Relaxed surfaces of YMg4Cu (Cmmm)

Miller indices refer to the conventional cell with roughly a = 13.2 Å, b = 19.9 Å, c = 4.0 Å. A slab's termination, or an adsorbate's site, needn't be the most stable one. Unless it was free, the lattice is the bulk crystal's, which may come from another functional.

A (001) slab (12 Cu, 48 Mg and 12 Y atoms), relaxed in RPBE with the first 37 atoms held:
72
Lattice="12.3011 0 0 -4.7045 11.366 0 0 0 25.2045" pbc="T T F"
Mg 3.798 5.683 6.339
Mg 2.385 0.614 6.388
Mg 7.025 1.555 6.37
Mg -0.345 2.439 6.388
Cu 4.368 2.763 6.426
Mg 8.847 4.281 6.37
Cu 0.883 5.093 6.426
Cu 6.714 6.273 6.426
Mg -1.25 7.085 6.37
Cu 3.228 8.603 6.426
Mg 7.941 8.927 6.388
Mg 0.572 9.811 6.37
Mg 5.212 10.752 6.388
Mg 0 0 8.353
Mg 4.743 0.877 8.361
Mg 9.49 1.879 8.35
Y 2.296 3.435 8.356
Y 6.053 4.176 8.355
Mg -1.004 4.717 8.361
Mg 8.6 6.648 8.361
Y 1.543 7.19 8.355
Y 5.301 7.931 8.356
Mg -1.894 9.487 8.35
Mg 2.854 10.489 8.361
Mg 2.358 0.591 10.362
Mg 7.051 1.564 10.362
Mg -0.356 2.404 10.362
Cu 4.38 2.69 10.362
Mg 8.848 4.253 10.362
Cu 0.811 5.076 10.362
Mg 3.798 5.683 10.362
Cu 6.786 6.29 10.362
Mg -1.252 7.113 10.362
Cu 3.217 8.676 10.362
Mg 7.952 8.962 10.362
Mg 0.546 9.802 10.362
Mg 5.239 10.775 10.362
Mg 0 0 12.333
Mg 9.495 1.875 12.346
Mg -1.899 9.491 12.346
Mg 4.729 0.88 12.357
Y 2.291 3.427 12.379
Y 6.028 4.193 12.385
Mg -0.995 4.706 12.357
Mg 8.592 6.66 12.357
Y 1.569 7.173 12.385
Y 5.306 7.939 12.379
Mg 2.868 10.486 12.357
Mg 2.355 0.576 14.309
Mg 7.048 1.538 14.307
Mg -0.369 2.396 14.309
Mg 8.871 4.266 14.307
Mg -1.274 7.1 14.307
Mg 7.965 8.97 14.309
Mg 0.549 9.828 14.307
Mg 5.242 10.79 14.309
Cu 4.379 2.69 14.401
Cu 0.811 5.075 14.401
Mg 3.798 5.683 14.354
Cu 6.786 6.291 14.401
Cu 3.217 8.676 14.401
Y 2.26 3.382 16.131
Y 6.11 4.138 16.133
Y 1.487 7.228 16.133
Y 5.337 7.984 16.131
Mg 9.471 1.891 16.238
Mg -1.875 9.475 16.238
Mg 0 0 16.271
Mg 4.721 0.842 16.357
Mg -1.028 4.684 16.357
Mg 8.624 6.682 16.357
Mg 2.876 10.524 16.357

A (001) slab (12 Cu, 48 Mg and 12 Y atoms), relaxed in RPBE with the first 35 atoms held:
72
Lattice="12.3011 0 0 -4.7045 11.366 0 0 0 25.2045" pbc="T T F"
Mg 4.722 0.848 6.369
Mg -1.023 4.687 6.369
Mg 8.619 6.679 6.369
Mg 2.875 10.518 6.369
Mg 0 0 6.45
Mg 9.473 1.89 6.481
Mg -1.876 9.476 6.481
Y 2.267 3.392 6.597
Y 6.099 4.145 6.596
Y 1.498 7.221 6.596
Y 5.329 7.974 6.597
Cu 4.381 2.693 8.333
Cu 0.813 5.078 8.333
Cu 6.783 6.288 8.333
Cu 3.216 8.673 8.333
Mg 2.357 0.581 8.409
Mg 7.048 1.54 8.409
Mg -0.365 2.4 8.409
Mg 8.869 4.265 8.409
Mg 3.798 5.683 8.4
Mg -1.272 7.101 8.409
Mg 7.961 8.966 8.409
Mg 0.549 9.826 8.409
Mg 5.24 10.785 8.409
Mg 0 0 10.362
Mg 4.732 0.868 10.362
Mg 9.496 1.875 10.362
Y 2.291 3.427 10.362
Y 6.05 4.178 10.362
Mg -1.008 4.704 10.362
Mg 8.605 6.661 10.362
Y 1.546 7.188 10.362
Y 5.306 7.939 10.362
Mg -1.9 9.491 10.362
Mg 2.864 10.498 10.362
Mg 3.798 5.683 12.337
Mg 2.361 0.583 12.368
Mg 7.049 1.561 12.359
Mg -0.364 2.405 12.368
Cu 4.379 2.681 12.361
Mg 8.85 4.256 12.359
Cu 0.802 5.072 12.361
Cu 6.795 6.294 12.361
Mg -1.253 7.11 12.359
Cu 3.217 8.685 12.361
Mg 7.961 8.961 12.368
Mg 0.548 9.805 12.359
Mg 5.236 10.783 12.368
Mg 0 0 14.368
Mg 4.745 0.873 14.363
Mg 9.486 1.881 14.372
Y 2.296 3.435 14.363
Y 6.052 4.177 14.361
Mg -1.008 4.718 14.363
Mg 8.604 6.648 14.363
Y 1.544 7.189 14.361
Y 5.301 7.931 14.363
Mg -1.89 9.485 14.372
Mg 2.852 10.493 14.363
Mg 2.385 0.614 16.331
Mg -0.345 2.439 16.331
Cu 4.368 2.764 16.291
Cu 0.883 5.093 16.291
Cu 6.713 6.273 16.291
Cu 3.229 8.602 16.291
Mg 7.942 8.927 16.331
Mg 5.212 10.752 16.331
Mg 7.024 1.556 16.353
Mg 8.845 4.281 16.353
Mg 3.798 5.683 16.381
Mg -1.248 7.085 16.353
Mg 0.573 9.81 16.353

A (001) slab with H added as an adsorbate (12 Cu, 1 H, 48 Mg and 12 Y atoms), relaxed in RPBE with the first 37 atoms held:
73
Lattice="12.3011 0 0 -4.7045 11.366 0 0 0 25.2045" pbc="T T F"
Mg 3.798 5.683 6.339
Mg 2.385 0.614 6.388
Mg 7.025 1.555 6.37
Mg -0.345 2.439 6.388
Cu 4.368 2.763 6.426
Mg 8.847 4.281 6.37
Cu 0.883 5.093 6.426
Cu 6.714 6.273 6.426
Mg -1.25 7.085 6.37
Cu 3.228 8.603 6.426
Mg 7.941 8.927 6.388
Mg 0.572 9.811 6.37
Mg 5.212 10.752 6.388
Mg 0 0 8.353
Mg 4.743 0.877 8.361
Mg 9.49 1.879 8.35
Y 2.296 3.435 8.356
Y 6.053 4.176 8.355
Mg -1.004 4.717 8.361
Mg 8.6 6.648 8.361
Y 1.543 7.19 8.355
Y 5.301 7.931 8.356
Mg -1.894 9.487 8.35
Mg 2.854 10.489 8.361
Mg 2.358 0.591 10.362
Mg 7.051 1.564 10.362
Mg -0.356 2.404 10.362
Cu 4.38 2.69 10.362
Mg 8.848 4.253 10.362
Cu 0.811 5.076 10.362
Mg 3.798 5.683 10.362
Cu 6.786 6.29 10.362
Mg -1.252 7.113 10.362
Cu 3.217 8.676 10.362
Mg 7.952 8.962 10.362
Mg 0.546 9.802 10.362
Mg 5.239 10.775 10.362
Mg 4.726 0.867 12.35
Mg 9.505 1.878 12.347
Mg 2.864 10.515 12.329
Mg 7.591 11.354 12.342
Y 2.28 3.414 12.366
Y 6.035 4.197 12.364
Mg -0.99 4.722 12.373
Mg 8.59 6.673 12.385
Y 1.564 7.171 12.378
Y 5.308 7.942 12.374
Mg -1.903 9.473 12.371
Mg 2.35 0.565 14.305
Mg 7.049 1.569 14.261
Mg -0.376 2.402 14.311
Mg 8.876 4.283 14.31
Mg 3.797 5.659 14.306
Cu 3.208 8.723 14.316
Mg 0.555 9.807 14.325
Mg 5.24 10.775 14.329
Cu 4.376 2.681 14.373
Cu 0.83 5.093 14.422
Cu 6.748 6.303 14.421
Mg -1.251 7.107 14.368
Mg 7.932 8.972 14.362
Y 2.266 3.371 16.117
Y 6.102 4.122 16.109
Mg 9.459 1.91 16.231
Y 1.644 7.253 16.227
Y 5.166 7.938 16.226
Mg 0.006 0.047 16.297
Mg 4.722 0.852 16.346
Mg -1.892 9.493 16.257
Mg 2.858 10.602 16.276
Mg -1.012 4.693 16.369
Mg 8.587 6.684 16.366
H 3.375 7.747 17.461

A (001) slab with H added as an adsorbate (12 Cu, 1 H, 48 Mg and 12 Y atoms), relaxed in RPBE with the first 37 atoms held:
73
Lattice="12.3011 0 0 -4.7045 11.366 0 0 0 25.2045" pbc="T T F"
Mg 3.798 5.683 6.339
Mg 2.385 0.614 6.388
Mg 7.025 1.555 6.37
Mg -0.345 2.439 6.388
Cu 4.368 2.763 6.426
Mg 8.847 4.281 6.37
Cu 0.883 5.093 6.426
Cu 6.714 6.273 6.426
Mg -1.25 7.085 6.37
Cu 3.228 8.603 6.426
Mg 7.941 8.927 6.388
Mg 0.572 9.811 6.37
Mg 5.212 10.752 6.388
Mg 0 0 8.353
Mg 4.743 0.877 8.361
Mg 9.49 1.879 8.35
Y 2.296 3.435 8.356
Y 6.053 4.176 8.355
Mg -1.004 4.717 8.361
Mg 8.6 6.648 8.361
Y 1.543 7.19 8.355
Y 5.301 7.931 8.356
Mg -1.894 9.487 8.35
Mg 2.854 10.489 8.361
Mg 2.358 0.591 10.362
Mg 7.051 1.564 10.362
Mg -0.356 2.404 10.362
Cu 4.38 2.69 10.362
Mg 8.848 4.253 10.362
Cu 0.811 5.076 10.362
Mg 3.798 5.683 10.362
Cu 6.786 6.29 10.362
Mg -1.252 7.113 10.362
Cu 3.217 8.676 10.362
Mg 7.952 8.962 10.362
Mg 0.546 9.802 10.362
Mg 5.239 10.775 10.362
Mg 9.481 1.876 12.349
Mg -1.893 9.478 12.349
Mg 7.588 11.354 12.329
Mg 4.735 0.887 12.364
Y 2.289 3.425 12.377
Y 6.036 4.188 12.385
Mg -0.991 4.715 12.364
Mg 8.603 6.662 12.358
Y 1.561 7.179 12.385
Y 5.306 7.939 12.37
Mg 2.865 10.497 12.358
Mg 2.357 0.553 14.286
Mg 7.044 1.543 14.342
Mg -0.39 2.389 14.286
Mg 8.869 4.271 14.329
Mg 3.79 5.67 14.254
Mg -1.269 7.099 14.342
Mg 7.959 8.971 14.321
Mg 0.554 9.828 14.329
Mg 5.245 10.785 14.321
Cu 4.37 2.706 14.407
Cu 0.829 5.073 14.407
Cu 6.787 6.295 14.372
Cu 3.22 8.679 14.372
Y 2.197 3.287 16.098
Y 6.064 4.19 16.118
Y 1.552 7.206 16.118
Y 5.299 7.928 16.106
Mg 0.023 0.034 16.264
Mg 9.475 1.892 16.254
Mg -1.875 9.478 16.254
Mg 4.717 0.86 16.368
Mg -1.01 4.687 16.368
Mg 8.598 6.679 16.37
Mg 2.883 10.499 16.37
H 3.979 5.953 16.457

A (001) slab with H added as an adsorbate (12 Cu, 1 H, 48 Mg and 12 Y atoms), relaxed in RPBE with the first 37 atoms held:
73
Lattice="12.3011 0 0 -4.7045 11.366 0 0 0 25.2045" pbc="T T F"
Mg 3.798 5.683 6.339
Mg 2.385 0.614 6.388
Mg 7.025 1.555 6.37
Mg -0.345 2.439 6.388
Cu 4.368 2.763 6.426
Mg 8.847 4.281 6.37
Cu 0.883 5.093 6.426
Cu 6.714 6.273 6.426
Mg -1.25 7.085 6.37
Cu 3.228 8.603 6.426
Mg 7.941 8.927 6.388
Mg 0.572 9.811 6.37
Mg 5.212 10.752 6.388
Mg 0 0 8.353
Mg 4.743 0.877 8.361
Mg 9.49 1.879 8.35
Y 2.296 3.435 8.356
Y 6.053 4.176 8.355
Mg -1.004 4.717 8.361
Mg 8.6 6.648 8.361
Y 1.543 7.19 8.355
Y 5.301 7.931 8.356
Mg -1.894 9.487 8.35
Mg 2.854 10.489 8.361
Mg 2.358 0.591 10.362
Mg 7.051 1.564 10.362
Mg -0.356 2.404 10.362
Cu 4.38 2.69 10.362
Mg 8.848 4.253 10.362
Cu 0.811 5.076 10.362
Mg 3.798 5.683 10.362
Cu 6.786 6.29 10.362
Mg -1.252 7.113 10.362
Cu 3.217 8.676 10.362
Mg 7.952 8.962 10.362
Mg 0.546 9.802 10.362
Mg 5.239 10.775 10.362
Mg 0 0 12.342
Mg 4.729 0.877 12.358
Mg 9.496 1.875 12.355
Y 2.289 3.425 12.372
Y 6.037 4.187 12.385
Mg -0.999 4.705 12.358
Mg 8.595 6.661 12.358
Y 1.559 7.179 12.385
Y 5.307 7.941 12.372
Mg -1.899 9.491 12.355
Mg 2.867 10.489 12.358
Mg 3.798 5.683 14.245
Mg 2.354 0.584 14.323
Mg 7.046 1.533 14.329
Mg -0.361 2.399 14.323
Mg 8.875 4.269 14.329
Mg -1.279 7.097 14.329
Mg 7.958 8.967 14.323
Mg 0.551 9.833 14.329
Mg 5.242 10.782 14.323
Cu 4.38 2.694 14.383
Cu 0.814 5.078 14.383
Cu 6.783 6.288 14.383
Cu 3.216 8.672 14.383
Y 2.287 3.422 16.111
Y 6.074 4.162 16.116
Y 1.523 7.204 16.116
Y 5.309 7.944 16.111
Mg 0 0 16.277
Mg 9.468 1.894 16.25
Mg -1.871 9.472 16.25
Mg 4.719 0.868 16.374
Mg -1.002 4.692 16.374
H 3.798 5.683 16.434
Mg 8.599 6.674 16.374
Mg 2.878 10.498 16.374

A (001) slab with H added as an adsorbate (12 Cu, 1 H, 48 Mg and 12 Y atoms), relaxed in RPBE with the first 37 atoms held:
73
Lattice="12.3011 0 0 -4.7045 11.366 0 0 0 25.2045" pbc="T T F"
Mg 3.798 5.683 6.339
Mg 2.385 0.614 6.388
Mg 7.025 1.555 6.37
Mg -0.345 2.439 6.388
Cu 4.368 2.763 6.426
Mg 8.847 4.281 6.37
Cu 0.883 5.093 6.426
Cu 6.714 6.273 6.426
Mg -1.25 7.085 6.37
Cu 3.228 8.603 6.426
Mg 7.941 8.927 6.388
Mg 0.572 9.811 6.37
Mg 5.212 10.752 6.388
Mg 0 0 8.353
Mg 4.743 0.877 8.361
Mg 9.49 1.879 8.35
Y 2.296 3.435 8.356
Y 6.053 4.176 8.355
Mg -1.004 4.717 8.361
Mg 8.6 6.648 8.361
Y 1.543 7.19 8.355
Y 5.301 7.931 8.356
Mg -1.894 9.487 8.35
Mg 2.854 10.489 8.361
Mg 2.358 0.591 10.362
Mg 7.051 1.564 10.362
Mg -0.356 2.404 10.362
Cu 4.38 2.69 10.362
Mg 8.848 4.253 10.362
Cu 0.811 5.076 10.362
Mg 3.798 5.683 10.362
Cu 6.786 6.29 10.362
Mg -1.252 7.113 10.362
Cu 3.217 8.676 10.362
Mg 7.952 8.962 10.362
Mg 0.546 9.802 10.362
Mg 5.239 10.775 10.362
Mg -0.001 0.001 12.348
Mg 9.496 1.875 12.349
Mg -1.902 9.493 12.344
Mg 4.722 0.886 12.358
Y 2.284 3.42 12.389
Y 6.022 4.197 12.393
Mg -0.997 4.715 12.353
Mg 8.584 6.664 12.357
Y 1.574 7.17 12.364
Y 5.311 7.948 12.388
Mg 2.859 10.484 12.353
Mg 2.365 0.57 14.339
Mg 7.039 1.548 14.305
Mg -0.382 2.407 14.326
Mg 8.859 4.271 14.305
Mg -1.283 7.103 14.34
Mg 7.975 8.963 14.34
Mg 0.543 9.834 14.342
Mg 5.228 10.8 14.326
Cu 4.371 2.702 14.401
Cu 0.796 5.084 14.398
Mg 3.788 5.691 14.351
Cu 6.773 6.295 14.402
Cu 3.205 8.686 14.398
H -0.327 8.44 15.667
Y 2.258 3.396 16.134
Y 6.092 4.151 16.13
Y 1.456 7.251 16.122
Y 5.324 7.982 16.133
Mg 9.442 1.912 16.249
Mg 12.254 0.033 16.292
Mg -1.957 9.531 16.296
Mg 4.723 0.875 16.376
Mg -1.043 4.678 16.363
Mg 8.595 6.668 16.377
Mg 2.876 10.541 16.361
